Relaxed structures from a DFT study of these cases:
- a single Mo adatom on hydroxylated α-Al2O3(0001), with 15.3 bridging OH per nm²
- a 2-atom Mo cluster on hydroxylated α-Al2O3(0001), with 15.3 bridging OH per nm²
- a 3-atom Mo cluster on hydroxylated α-Al2O3(0001), with 15.3 bridging OH per nm²
- a 4-atom Mo cluster on hydroxylated α-Al2O3(0001), with 15.3 bridging OH per nm²
- a 5-atom Mo cluster on hydroxylated α-Al2O3(0001), with 15.3 bridging OH per nm²
- a 6-atom Mo cluster on hydroxylated α-Al2O3(0001), with 15.3 bridging OH per nm²

They can include metastable forms and reference structures, such as a clean host or a free molecule. Learned potentials proposed many of the starting structures, and made any amorphous part.

A slab (Al49H21Mo4O84), relaxed in rev-vdW-DF2 with the first 35 atoms held:
158
Lattice="12.5758 0 0 -6.2879 10.891 0 0 0 26" pbc="T T F"
Al 0.001 0 2
Al 8.085 1.556 2
Al 3.594 3.112 2
Al -0.897 4.668 2
Al 7.187 6.224 2
Al 2.696 7.78 2
Al -1.796 9.336 2
O 11.002 0.59 2.137
O 1.299 1.069 2.137
O 3.871 1.453 2.137
O 6.511 2.146 2.137
O 9.383 2.625 2.137
O -0.621 3.009 2.137
O 2.019 3.702 2.137
O 4.892 4.181 2.137
O 7.464 4.565 2.137
O -2.472 5.258 2.137
O 0.401 5.737 2.137
O 2.972 6.121 2.137
O 5.612 6.814 2.137
O -4.091 7.293 2.137
O -1.519 7.677 2.137
O 1.121 8.369 2.137
O 3.994 8.848 2.137
O 6.565 9.233 2.137
O -3.37 9.925 2.137
O -0.498 10.404 2.137
O 2.074 10.788 2.137
Al 5.39 1.038 3.002
Al 0.899 2.594 3.002
Al 8.984 4.149 3.002
Al 4.492 5.705 3.002
Al 0.001 7.261 3.002
Al -4.49 8.817 3.002
Al 3.594 10.373 3.002
Al 2.696 0.519 3.303
Al 10.78 2.076 3.303
Al 6.289 3.628 3.301
Al 1.796 5.185 3.301
Al -2.692 6.742 3.301
Al 5.391 8.301 3.297
Al 0.897 9.855 3.299
O 4.275 0.062 4.302
O 6.788 0.557 4.298
O 9.596 0.936 4.3
O -0.216 1.623 4.3
O 2.298 2.113 4.302
O 5.106 2.489 4.299
O 7.864 3.18 4.302
O 10.381 3.668 4.298
O 0.619 4.044 4.302
O 3.374 4.732 4.3
O 5.886 5.228 4.302
O 8.701 5.603 4.299
O -1.115 6.287 4.3
O 1.401 6.778 4.296
O 4.209 7.156 4.295
O 6.97 7.846 4.298
O -3.091 8.334 4.3
O -0.281 8.71 4.297
O 2.475 9.406 4.29
O 4.995 9.893 4.297
O -4.771 10.268 4.299
Al 0.004 0.003 5.182
Al 8.08 1.557 5.187
Al 3.595 3.109 5.181
Al -0.897 4.663 5.185
Al 7.19 6.225 5.168
Al 2.693 7.786 5.156
Al -1.789 9.329 5.186
Al 5.388 1.027 5.645
Al 0.895 2.59 5.648
Al 8.978 4.149 5.646
Al 4.489 5.702 5.63
Al -0.005 7.253 5.643
Al -4.48 8.816 5.634
Al 3.586 10.391 5.636
O 8.358 0.119 6.509
O 11.191 0.483 6.501
O 1.119 0.956 6.511
O 3.862 1.658 6.507
O 6.686 2.033 6.507
O 9.194 2.519 6.507
O -0.622 3.229 6.508
O 2.201 3.584 6.53
O 4.687 4.07 6.507
O 7.44 4.793 6.494
O -2.29 5.145 6.508
O 0.221 5.624 6.504
O 2.975 6.322 6.506
O 5.791 6.741 6.505
O 8.298 7.188 6.516
O -1.521 7.89 6.507
O 1.308 8.261 6.492
O 3.796 8.747 6.476
O 6.579 9.455 6.497
O -3.18 9.802 6.509
O -0.675 10.289 6.509
Al 6.27 3.622 7.443
Al 5.384 8.363 7.381
Al 2.696 0.483 7.453
Al 10.778 2.075 7.452
Al 1.793 5.175 7.457
Al -2.683 6.729 7.462
Al 0.909 9.854 7.451
Al 7.185 6.233 7.747
Al 2.655 7.78 7.728
Al -0.016 0.037 7.792
Al 8.058 1.593 7.792
Al 3.553 3.058 7.777
Al -0.912 4.68 7.786
Al -1.803 9.339 7.788
O 9.602 1.094 8.629
O 5.11 2.653 8.639
O 5.908 5.194 8.574
O 8.694 5.735 8.622
H 4.657 6.488 8.557
O 1.564 6.651 8.644
O 4.239 7.384 8.617
O -0.251 8.854 8.625
O 5.119 9.783 8.614
O -4.771 10.386 8.626
O 6.936 0.437 8.669
H 4.836 0.598 8.734
O -0.422 1.55 8.696
O 2.417 1.956 8.678
H 0.332 2.179 8.75
O 7.633 3.13 8.67
O 10.516 3.56 8.665
H 8.378 3.769 8.732
O 0.636 4.207 8.654
H 4.109 4.979 8.687
O -1.31 6.207 8.688
H -0.551 6.832 8.721
O -2.955 8.215 8.67
H 7.573 8.394 8.714
O 2.322 9.289 8.699
H 3.074 9.928 8.69
O -2.209 10.863 8.691
O 3.211 4.583 8.77
O 6.816 7.75 8.765
H 7.276 0.191 9.544
H 2.782 1.696 9.54
H -1.717 3.301 9.534
H -2.625 7.939 9.541
H 5.351 9.499 9.536
H 9.791 1.296 9.556
H 5.267 2.935 9.559
H 0.755 4.527 9.565
H 6.035 5.106 9.571
H 8.786 5.918 9.572
H 1.878 6.457 9.57
H -0.082 9.053 9.557
H -4.624 10.614 9.557
Mo 4.064 7.469 10.817
Mo 6.302 7.553 11.036
Mo 3.542 5.309 11.244
Mo 5.651 5.593 11.97

A slab (Al49H21Mo4O84), relaxed in PBEsol with the first 35 atoms held:
158
Lattice="12.5758 0 0 -6.2879 10.891 0 0 0 26" pbc="T T F"
Al 0.001 0 2
Al 8.085 1.556 2
Al 3.594 3.112 2
Al -0.897 4.668 2
Al 7.187 6.224 2
Al 2.696 7.78 2
Al -1.796 9.336 2
O 11.002 0.59 2.137
O 1.299 1.069 2.137
O 3.871 1.453 2.137
O 6.511 2.146 2.137
O 9.383 2.625 2.137
O -0.621 3.009 2.137
O 2.019 3.702 2.137
O 4.892 4.181 2.137
O 7.464 4.565 2.137
O -2.472 5.258 2.137
O 0.401 5.737 2.137
O 2.972 6.121 2.137
O 5.612 6.814 2.137
O -4.091 7.293 2.137
O -1.519 7.677 2.137
O 1.121 8.369 2.137
O 3.994 8.848 2.137
O 6.565 9.233 2.137
O -3.37 9.925 2.137
O -0.498 10.404 2.137
O 2.074 10.788 2.137
Al 5.39 1.038 3.002
Al 0.899 2.594 3.002
Al 8.984 4.149 3.002
Al 4.492 5.705 3.002
Al 0.001 7.261 3.002
Al -4.49 8.817 3.002
Al 3.594 10.373 3.002
Al 2.697 0.52 3.289
Al 10.779 2.076 3.291
Al 6.289 3.632 3.295
Al 1.798 5.188 3.295
Al -2.694 6.741 3.293
Al 5.389 8.296 3.293
Al 0.899 9.853 3.294
O 4.279 0.069 4.288
O 6.789 0.556 4.29
O 9.601 0.933 4.291
O -0.22 1.624 4.282
O 2.298 2.112 4.286
O 5.109 2.489 4.29
O 7.867 3.179 4.291
O 10.38 3.668 4.288
O 0.612 4.043 4.288
O 3.379 4.739 4.287
O 5.89 5.227 4.294
O 8.701 5.598 4.288
O -1.115 6.291 4.293
O 1.398 6.78 4.292
O 4.213 7.159 4.294
O 6.969 7.843 4.289
O -3.094 8.334 4.284
O -0.281 8.712 4.29
O 2.478 9.402 4.294
O 4.987 9.894 4.285
O -4.771 10.265 4.281
Al -6.287 10.89 5.136
Al 8.087 1.557 5.165
Al 3.595 3.12 5.165
Al -0.902 4.666 5.171
Al 7.19 6.221 5.172
Al 2.697 7.776 5.174
Al -1.795 9.332 5.157
Al 5.396 1.038 5.622
Al 0.896 2.606 5.616
Al 8.979 4.155 5.626
Al 4.493 5.708 5.636
Al -0.001 7.255 5.632
Al -4.494 8.804 5.615
Al 3.588 10.37 5.628
O 8.365 0.124 6.49
O 11.181 0.488 6.496
O 1.101 0.959 6.456
O 3.873 1.673 6.484
O 6.697 2.033 6.486
O 9.193 2.523 6.485
O -0.63 3.215 6.485
O 2.214 3.599 6.463
O 4.71 4.071 6.488
O 7.459 4.786 6.488
O -2.287 5.14 6.491
O 0.216 5.618 6.487
O 2.974 6.347 6.491
O 5.798 6.705 6.513
O 8.299 7.175 6.478
O -1.526 7.9 6.485
O 1.305 8.257 6.49
O 3.807 8.747 6.498
O 6.542 9.444 6.456
O -3.171 9.823 6.457
O -0.681 10.303 6.498
Al 2.703 0.531 7.347
Al 10.756 2.081 7.406
Al 6.288 3.623 7.426
Al 1.804 5.177 7.424
Al -2.695 6.738 7.435
Al 5.372 8.293 7.441
Al 0.911 9.853 7.428
Al -1.783 9.34 7.738
Al 6.276 10.883 7.69
Al 8.054 1.572 7.751
Al 3.578 3.13 7.759
Al -0.914 4.694 7.761
Al 7.174 6.229 7.761
Al 2.659 7.791 7.764
H -4.546 9.383 8.411
H 0.353 2.254 8.549
O -4.714 10.364 8.497
O 6.931 0.44 8.649
O 9.61 1.113 8.63
O 2.425 1.976 8.559
O 5.118 2.62 8.593
O 0.632 4.161 8.574
O 8.714 5.754 8.613
O 1.522 6.651 8.632
O 4.197 7.335 8.638
O 6.798 7.789 8.598
O -2.992 8.269 8.575
O -0.259 8.856 8.594
O -0.335 1.54 8.671
O 7.672 3.102 8.661
O -2.027 3.538 8.653
H 8.427 3.738 8.669
O 3.17 4.647 8.663
O 6.034 5.098 8.652
H 3.935 5.268 8.711
O -1.332 6.214 8.653
H -0.58 6.85 8.706
O 2.278 9.329 8.666
O 5.167 9.802 8.658
H 3.046 9.947 8.695
O -2.231 10.841 8.71
H 4.785 0.622 8.769
H 7.344 0.134 9.474
H 9.657 1.534 9.504
H 2.153 2.073 9.523
H 5.237 2.85 9.526
H -1.629 3.324 9.52
H 0.803 4.2 9.533
H 6.438 4.775 9.475
H 8.942 5.993 9.523
H 1.878 6.342 9.481
H 4.297 7.675 9.54
H 6.893 8.018 9.547
H -0.117 9.082 9.524
H -2.98 8.201 9.552
H 5.524 9.634 9.564
Mo -3.917 10.854 10.448
Mo -0.021 0.947 10.848
Mo -4.938 10.018 12.111
Mo 1.43 1.703 12.157

A slab (Al49H21Mo4O84), relaxed in rev-vdW-DF2 with the first 35 atoms held:
158
Lattice="12.5758 0 0 -6.2879 10.891 0 0 0 26" pbc="T T F"
Al 0.001 0 2
Al 8.085 1.556 2
Al 3.594 3.112 2
Al -0.897 4.668 2
Al 7.187 6.224 2
Al 2.696 7.78 2
Al -1.796 9.336 2
O 11.002 0.59 2.137
O 1.299 1.069 2.137
O 3.871 1.453 2.137
O 6.511 2.146 2.137
O 9.383 2.625 2.137
O -0.621 3.009 2.137
O 2.019 3.702 2.137
O 4.892 4.181 2.137
O 7.464 4.565 2.137
O -2.472 5.258 2.137
O 0.401 5.737 2.137
O 2.972 6.121 2.137
O 5.612 6.814 2.137
O -4.091 7.293 2.137
O -1.519 7.677 2.137
O 1.121 8.369 2.137
O 3.994 8.848 2.137
O 6.565 9.233 2.137
O -3.37 9.925 2.137
O -0.498 10.404 2.137
O 2.074 10.788 2.137
Al 5.39 1.038 3.002
Al 0.899 2.594 3.002
Al 8.984 4.149 3.002
Al 4.492 5.705 3.002
Al 0.001 7.261 3.002
Al -4.49 8.817 3.002
Al 3.594 10.373 3.002
Al 2.697 0.52 3.297
Al 10.779 2.076 3.299
Al 6.289 3.632 3.303
Al 1.797 5.188 3.303
Al -2.694 6.741 3.301
Al 5.389 8.296 3.301
Al 0.899 9.853 3.302
O 4.277 0.066 4.299
O 6.79 0.556 4.301
O 9.6 0.934 4.302
O -0.221 1.622 4.293
O 2.299 2.112 4.295
O 5.108 2.49 4.299
O 7.866 3.178 4.301
O 10.382 3.668 4.298
O 0.612 4.044 4.297
O 3.378 4.738 4.296
O 5.891 5.227 4.303
O 8.701 5.6 4.298
O -1.116 6.29 4.302
O 1.4 6.78 4.301
O 4.212 7.16 4.303
O 6.968 7.843 4.299
O -3.093 8.334 4.295
O -0.281 8.714 4.3
O 2.477 9.401 4.304
O 4.989 9.894 4.296
O -4.772 10.267 4.292
Al 8.087 1.557 5.181
Al 3.594 3.119 5.177
Al -0.901 4.667 5.185
Al 7.189 6.221 5.184
Al 2.697 7.777 5.187
Al -1.794 9.332 5.173
Al -6.287 10.89 5.154
Al 5.395 1.038 5.64
Al 0.896 2.604 5.633
Al 8.979 4.154 5.643
Al 0 7.256 5.647
Al -4.494 8.806 5.631
Al 3.588 10.371 5.644
Al 4.492 5.707 5.65
O 8.363 0.122 6.512
O 11.181 0.489 6.517
O 1.104 0.959 6.48
O 3.872 1.669 6.502
O 6.695 2.035 6.507
O 9.196 2.522 6.506
O -0.628 3.215 6.508
O 2.212 3.602 6.48
O 4.712 4.072 6.508
O 7.46 4.785 6.51
O -2.288 5.143 6.51
O 0.217 5.621 6.507
O 2.973 6.345 6.512
O 5.796 6.707 6.528
O 8.3 7.179 6.5
O -1.523 7.899 6.504
O 1.304 8.259 6.51
O 3.808 8.746 6.515
O 6.545 9.443 6.481
O -3.175 9.821 6.485
O -0.68 10.303 6.519
Al 2.703 0.528 7.383
Al 10.76 2.081 7.436
Al 1.803 5.178 7.45
Al 6.288 3.624 7.454
Al -2.693 6.741 7.456
Al 5.372 8.293 7.46
Al 0.911 9.854 7.456
Al 6.275 10.886 7.722
Al 8.057 1.572 7.778
Al 3.578 3.13 7.78
Al -0.914 4.694 7.786
Al 7.175 6.23 7.782
Al 2.661 7.792 7.789
Al -1.784 9.342 7.766
H -4.582 9.39 8.475
O 2.413 1.988 8.578
H 0.365 2.229 8.598
O 5.114 2.627 8.626
O 0.63 4.171 8.608
O 8.713 5.758 8.641
O 6.809 7.797 8.624
O -2.98 8.265 8.616
O -0.261 8.861 8.629
O -4.723 10.371 8.55
O 6.925 0.446 8.675
O 9.611 1.107 8.656
O -0.339 1.535 8.71
O 7.672 3.1 8.691
O -2.035 3.545 8.676
H 8.427 3.731 8.714
O 3.17 4.644 8.691
O 6.032 5.107 8.682
O -1.329 6.213 8.685
O 1.521 6.658 8.662
H -0.575 6.841 8.745
O 4.199 7.335 8.668
O 2.279 9.326 8.695
O 5.157 9.803 8.676
H 3.043 9.945 8.736
O -2.231 10.844 8.739
H 4.788 0.615 8.806
H 3.931 5.265 8.753
H 7.293 0.172 9.53
H 6.402 4.806 9.527
H 1.847 6.373 9.53
H 9.666 1.478 9.55
H 2.227 2.063 9.556
H 5.23 2.842 9.563
H -1.679 3.35 9.563
H 0.797 4.237 9.564
H 8.926 5.98 9.559
H 4.283 7.658 9.578
H 6.818 7.942 9.591
H -2.888 8.133 9.578
H -0.115 9.07 9.562
H 5.478 9.638 9.592
Mo -3.929 10.827 10.551
Mo -0.024 0.971 10.952
Mo -4.955 10.007 12.227
Mo 1.445 1.73 12.253

A slab (Al49H21Mo5O84, net moment 2 μB), relaxed in r2SCAN+rVV10 with the first 35 atoms held:
159
Lattice="12.5758 0 0 -6.2879 10.891 0 0 0 26" pbc="T T F"
Al 0.001 0 2
Al 8.085 1.556 2
Al 3.594 3.112 2
Al -0.897 4.668 2
Al 7.187 6.224 2
Al 2.696 7.78 2
Al -1.796 9.336 2
O 11.002 0.59 2.137
O 1.299 1.069 2.137
O 3.871 1.453 2.137
O 6.511 2.146 2.137
O 9.383 2.625 2.137
O -0.621 3.009 2.137
O 2.019 3.702 2.137
O 4.892 4.181 2.137
O 7.464 4.565 2.137
O -2.472 5.258 2.137
O 0.401 5.737 2.137
O 2.972 6.121 2.137
O 5.612 6.814 2.137
O -4.091 7.293 2.137
O -1.519 7.677 2.137
O 1.121 8.369 2.137
O 3.994 8.848 2.137
O 6.565 9.233 2.137
O -3.37 9.925 2.137
O -0.498 10.404 2.137
O 2.074 10.788 2.137
Al 5.39 1.038 3.002
Al 0.899 2.594 3.002
Al 8.984 4.149 3.002
Al 4.492 5.705 3.002
Al 0.001 7.261 3.002
Al -4.49 8.817 3.002
Al 3.594 10.373 3.002
Al 2.696 0.519 3.282
Al 10.782 2.076 3.276
Al 6.287 3.632 3.28
Al 1.798 5.188 3.283
Al -2.693 6.744 3.283
Al 5.39 8.297 3.282
Al 0.897 9.852 3.281
O 4.274 0.066 4.282
O 6.785 0.563 4.276
O 9.6 0.932 4.274
O -0.212 1.618 4.278
O 2.298 2.114 4.282
O 5.106 2.49 4.282
O 7.866 3.178 4.274
O 10.382 3.669 4.276
O 0.616 4.044 4.277
O 3.378 4.733 4.282
O 5.891 5.226 4.282
O 8.693 5.599 4.281
O -1.112 6.291 4.277
O 1.4 6.783 4.281
O 4.208 7.155 4.281
O 6.969 7.845 4.283
O -3.092 8.338 4.281
O -0.282 8.713 4.28
O 2.48 9.397 4.278
O 4.992 9.893 4.277
O -4.774 10.269 4.28
Al 8.084 1.555 5.127
Al -0.895 4.672 5.148
Al -6.285 10.887 5.144
Al 3.595 3.114 5.157
Al 7.182 6.225 5.159
Al 2.696 7.775 5.158
Al -1.794 9.334 5.158
Al 5.383 1.038 5.617
Al 0.909 2.594 5.61
Al 8.979 4.161 5.604
Al 4.487 5.709 5.618
Al 0.001 7.261 5.621
Al -4.489 8.813 5.619
Al 3.589 10.36 5.601
O 8.343 0.111 6.436
O 9.178 2.517 6.445
O -2.281 5.152 6.443
O 11.2 0.481 6.454
O 1.111 0.969 6.486
O 3.871 1.681 6.472
O 6.694 2.053 6.474
O -0.616 3.221 6.451
O 2.205 3.59 6.471
O 4.704 4.078 6.471
O 7.464 4.769 6.484
O 0.216 5.625 6.469
O 2.97 6.343 6.473
O 5.798 6.696 6.476
O 8.299 7.177 6.468
O -1.517 7.9 6.469
O 1.306 8.26 6.478
O 3.807 8.741 6.467
O 6.563 9.453 6.465
O -3.189 9.814 6.471
O -0.689 10.299 6.464
Al 10.776 2.087 7.309
Al 2.711 0.52 7.414
Al 6.269 3.634 7.392
Al 1.795 5.18 7.412
Al -2.687 6.735 7.396
Al 5.389 8.295 7.412
Al 0.876 9.848 7.406
Al 0.018 0 7.71
Al 8.058 1.548 7.676
Al 3.569 3.131 7.734
Al -0.919 4.681 7.724
Al 7.175 6.247 7.736
Al 2.68 7.79 7.731
Al -1.827 9.348 7.735
H 9.702 0.054 8.395
O 9.643 1.031 8.488
O 10.498 3.53 8.501
O 6.936 0.456 8.573
O 2.441 2.005 8.612
O 5.126 2.667 8.579
H 8.469 3.717 8.6
O 0.612 4.191 8.566
O 3.17 4.651 8.632
O 6.063 5.092 8.609
O 8.715 5.748 8.565
O -1.33 6.193 8.624
O 1.542 6.666 8.611
O 4.215 7.336 8.592
O 6.756 7.762 8.626
O -2.957 8.213 8.602
O -0.293 8.898 8.602
O 2.313 9.357 8.56
O 5.139 9.816 8.585
O -4.754 10.438 8.576
O -2.216 10.877 8.627
H 4.834 0.588 8.665
O -0.443 1.512 8.69
O 7.76 3.048 8.726
H 3.908 5.282 8.666
H -0.578 6.807 8.689
H 7.502 8.382 8.684
H 0.278 2.17 8.764
H 7.189 0.33 9.513
H 2.764 1.749 9.48
H 5.235 2.904 9.501
H 10.527 3.446 9.484
H 0.726 4.364 9.502
H 6.364 4.89 9.497
H 8.916 5.919 9.486
H 1.859 6.397 9.477
H 4.38 7.596 9.5
H -2.617 7.956 9.463
H -0.184 9.202 9.51
H 2.212 9.452 9.521
H 5.318 9.622 9.517
H -4.618 10.624 9.506
Mo 10.698 1.242 10.444
Mo 8.488 2.33 10.927
Mo 8.523 0.325 12.031
Mo 10.402 2.5 12.289
Mo 4.423 10.852 12.439

A slab (Al49H21Mo5O84, net moment 2 μB), relaxed in r2SCAN+rVV10 with the first 35 atoms held:
159
Lattice="12.5758 0 0 -6.2879 10.891 0 0 0 26" pbc="T T F"
Al 0.001 0 2
Al 8.085 1.556 2
Al 3.594 3.112 2
Al -0.897 4.668 2
Al 7.187 6.224 2
Al 2.696 7.78 2
Al -1.796 9.336 2
O 11.002 0.59 2.137
O 1.299 1.069 2.137
O 3.871 1.453 2.137
O 6.511 2.146 2.137
O 9.383 2.625 2.137
O -0.621 3.009 2.137
O 2.019 3.702 2.137
O 4.892 4.181 2.137
O 7.464 4.565 2.137
O -2.472 5.258 2.137
O 0.401 5.737 2.137
O 2.972 6.121 2.137
O 5.612 6.814 2.137
O -4.091 7.293 2.137
O -1.519 7.677 2.137
O 1.121 8.369 2.137
O 3.994 8.848 2.137
O 6.565 9.233 2.137
O -3.37 9.925 2.137
O -0.498 10.404 2.137
O 2.074 10.788 2.137
Al 5.39 1.038 3.002
Al 0.899 2.594 3.002
Al 8.984 4.149 3.002
Al 4.492 5.705 3.002
Al 0.001 7.261 3.002
Al -4.49 8.817 3.002
Al 3.594 10.373 3.002
Al 2.696 0.518 3.283
Al 10.783 2.075 3.277
Al 6.287 3.633 3.279
Al 1.798 5.188 3.284
Al -2.694 6.744 3.283
Al 5.39 8.297 3.284
Al 0.898 9.851 3.281
O 4.275 0.065 4.282
O 6.785 0.561 4.272
O 9.601 0.932 4.272
O -0.212 1.619 4.28
O 2.298 2.114 4.284
O 5.105 2.489 4.281
O 7.867 3.178 4.269
O 10.384 3.669 4.275
O 0.617 4.044 4.278
O 3.377 4.732 4.283
O 5.892 5.226 4.282
O 8.694 5.598 4.281
O -1.111 6.29 4.277
O 1.401 6.784 4.282
O 4.208 7.154 4.28
O 6.968 7.845 4.285
O -3.094 8.337 4.28
O -0.282 8.713 4.281
O 2.479 9.398 4.278
O 4.99 9.896 4.282
O -4.776 10.27 4.282
Al 8.087 1.556 5.11
Al -0.894 4.67 5.148
Al 3.595 3.113 5.158
Al 7.182 6.224 5.162
Al 2.698 7.777 5.157
Al -1.796 9.332 5.155
Al -6.287 10.889 5.151
Al 5.381 1.035 5.612
Al 0.907 2.595 5.611
Al 8.982 4.16 5.603
Al 4.488 5.71 5.618
Al 0.001 7.261 5.619
Al -4.496 8.813 5.62
Al 3.592 10.362 5.612
O 8.337 0.107 6.432
O 9.186 2.517 6.439
O -2.278 5.151 6.444
O 11.191 0.498 6.468
O 1.11 0.97 6.489
O 3.872 1.678 6.471
O 6.694 2.054 6.459
O -0.613 3.222 6.46
O 2.207 3.587 6.474
O 4.705 4.076 6.471
O 7.465 4.765 6.48
O 0.221 5.626 6.467
O 2.971 6.342 6.472
O 5.797 6.693 6.481
O 8.297 7.176 6.468
O -1.519 7.9 6.468
O 1.304 8.258 6.482
O 3.803 8.734 6.462
O 6.557 9.459 6.467
O -3.189 9.813 6.467
O -0.689 10.298 6.466
Al 10.776 2.096 7.348
Al 2.708 0.52 7.406
Al 6.27 3.633 7.385
Al 1.801 5.18 7.408
Al -2.69 6.734 7.395
Al 5.386 8.297 7.422
Al 0.877 9.84 7.409
Al 8.05 1.536 7.63
Al 0.008 0.005 7.722
Al 3.578 3.131 7.738
Al -0.912 4.692 7.718
Al 7.173 6.244 7.743
Al 2.683 7.789 7.732
Al -1.832 9.346 7.729
O 9.602 1.1 8.524
O 10.513 3.55 8.524
O 5.113 9.823 8.549
H 9.797 0.141 8.566
O 6.929 0.461 8.568
H 4.829 0.593 8.647
O 2.452 2.002 8.618
O 5.139 2.658 8.569
H 8.46 3.738 8.573
O 0.617 4.195 8.569
O 3.175 4.65 8.632
O 6.081 5.073 8.616
O 8.719 5.744 8.554
O -1.325 6.201 8.621
O 1.547 6.661 8.615
O 4.214 7.335 8.597
O 6.752 7.76 8.625
O -2.962 8.215 8.601
O -0.301 8.895 8.602
O 2.297 9.346 8.567
O -4.751 10.433 8.564
O -2.217 10.875 8.627
O -0.404 1.53 8.708
H 0.324 2.187 8.677
O 7.792 3.032 8.708
H 3.912 5.281 8.676
H -0.576 6.818 8.68
H 7.496 8.38 8.685
H 7.115 0.352 9.52
H 2.8 1.728 9.47
H 5.299 2.86 9.493
H -1.905 3.42 9.489
H 0.739 4.407 9.496
H 6.392 4.85 9.497
H 8.931 5.842 9.484
H 1.887 6.392 9.472
H 4.381 7.598 9.507
H -2.628 7.94 9.458
H -0.201 9.194 9.509
H 2.246 9.438 9.529
H 5.121 9.72 9.515
H -4.568 10.543 9.497
Mo 8.942 1.99 10.494
Mo 11.369 1.416 10.927
Mo 3.779 10.749 11.981
Mo 10.046 2.727 12.331
Mo 8.138 0.944 12.408

A slab (Al49H21Mo5O84, net moment 6 μB), relaxed in r2SCAN+rVV10 with the first 35 atoms held:
159
Lattice="12.5758 0 0 -6.2879 10.891 0 0 0 26" pbc="T T F"
Al 0.001 0 2
Al 8.085 1.556 2
Al 3.594 3.112 2
Al -0.897 4.668 2
Al 7.187 6.224 2
Al 2.696 7.78 2
Al -1.796 9.336 2
O 11.002 0.59 2.137
O 1.299 1.069 2.137
O 3.871 1.453 2.137
O 6.511 2.146 2.137
O 9.383 2.625 2.137
O -0.621 3.009 2.137
O 2.019 3.702 2.137
O 4.892 4.181 2.137
O 7.464 4.565 2.137
O -2.472 5.258 2.137
O 0.401 5.737 2.137
O 2.972 6.121 2.137
O 5.612 6.814 2.137
O -4.091 7.293 2.137
O -1.519 7.677 2.137
O 1.121 8.369 2.137
O 3.994 8.848 2.137
O 6.565 9.233 2.137
O -3.37 9.925 2.137
O -0.498 10.404 2.137
O 2.074 10.788 2.137
Al 5.39 1.038 3.002
Al 0.899 2.594 3.002
Al 8.984 4.149 3.002
Al 4.492 5.705 3.002
Al 0.001 7.261 3.002
Al -4.49 8.817 3.002
Al 3.594 10.373 3.002
Al 2.695 0.521 3.28
Al 10.779 2.075 3.281
Al 6.289 3.632 3.284
Al 1.799 5.188 3.283
Al -2.693 6.74 3.278
Al 5.389 8.297 3.281
Al 0.9 9.854 3.281
O 4.275 0.068 4.279
O 6.786 0.558 4.282
O 9.594 0.93 4.281
O -0.216 1.62 4.276
O 2.301 2.114 4.283
O 5.102 2.487 4.285
O 7.87 3.174 4.278
O 10.385 3.668 4.278
O 0.617 4.043 4.282
O 3.376 4.736 4.282
O 5.889 5.231 4.277
O 8.707 5.599 4.276
O -1.109 6.286 4.277
O 1.399 6.783 4.282
O 4.21 7.159 4.282
O 6.971 7.845 4.276
O -3.092 8.341 4.273
O -0.282 8.714 4.276
O 2.479 9.401 4.285
O 4.991 9.892 4.277
O -4.778 10.267 4.28
Al 12.57 0 5.141
Al 7.191 6.22 5.146
Al -1.794 9.335 5.133
Al 8.082 1.557 5.153
Al 3.593 3.121 5.163
Al -0.895 4.666 5.152
Al 2.698 7.777 5.163
Al 5.389 1.044 5.614
Al 0.905 2.596 5.61
Al 8.987 4.147 5.614
Al 4.494 5.711 5.621
Al 0.009 7.255 5.61
Al -4.496 8.815 5.601
Al 3.579 10.369 5.615
O 7.456 4.788 6.435
O 8.297 7.186 6.445
O -1.523 7.88 6.443
O 8.348 0.125 6.477
O 11.18 0.467 6.463
O 1.102 0.958 6.459
O 3.868 1.658 6.491
O 6.691 2.037 6.475
O 9.207 2.514 6.462
O -0.613 3.211 6.469
O 2.21 3.583 6.477
O 4.711 4.073 6.462
O -2.26 5.134 6.464
O 0.218 5.628 6.478
O 2.978 6.357 6.464
O 5.806 6.713 6.479
O 1.304 8.264 6.467
O 3.807 8.746 6.476
O 6.562 9.436 6.472
O -3.187 9.825 6.456
O -0.697 10.299 6.475
Al 2.675 0.521 7.37
Al 10.782 2.06 7.397
Al 6.297 3.658 7.412
Al 1.824 5.208 7.408
Al -2.7 6.716 7.369
Al 5.378 8.282 7.405
Al 0.891 9.851 7.4
Al 8.071 1.589 7.72
Al 3.613 3.128 7.742
Al -0.87 4.64 7.724
Al 7.193 6.231 7.716
Al 2.676 7.819 7.748
Al -1.822 9.303 7.681
Al 6.247 10.872 7.702
O 8.743 5.724 8.484
O -2.966 8.201 8.517
H 7.574 8.421 8.518
O -0.288 8.894 8.547
H 4.93 0.4 8.644
O 6.87 0.501 8.624
O 9.597 1.095 8.575
O -0.436 1.485 8.632
H 0.383 1.993 8.644
O 2.416 2.029 8.613
O 5.136 2.783 8.632
O 7.679 3.107 8.604
O -2.01 3.544 8.611
O 0.657 4.333 8.634
O 3.189 4.66 8.598
O 6.047 5.154 8.584
O 1.533 6.702 8.588
H -0.487 6.794 8.593
O 4.223 7.336 8.582
O 2.256 9.355 8.624
O 5.144 9.752 8.604
O -4.769 10.454 8.556
H 8.414 3.741 8.657
H 3.953 5.255 8.675
O -1.268 6.201 8.658
O 6.859 7.774 8.685
H 3.001 9.978 8.657
O -2.212 10.826 8.679
H 5.568 2.007 8.994
H 1.088 3.549 8.98
H 7.2 0.194 9.475
H 9.75 1.346 9.487
H 2.7 1.777 9.505
H -1.7 3.31 9.49
H 6.281 4.86 9.47
H 8.819 5.835 9.467
H 1.753 6.367 9.46
H 4.373 7.52 9.51
H -2.729 8.095 9.475
H -0.218 8.978 9.505
H 5.457 9.535 9.486
H -4.726 10.739 9.485
Mo -1.73 6.311 10.922
Mo 7.919 7.681 11.033
Mo -2.816 10.402 10.956
Mo 8.81 5.859 11.94
Mo -2.424 8.571 11.991
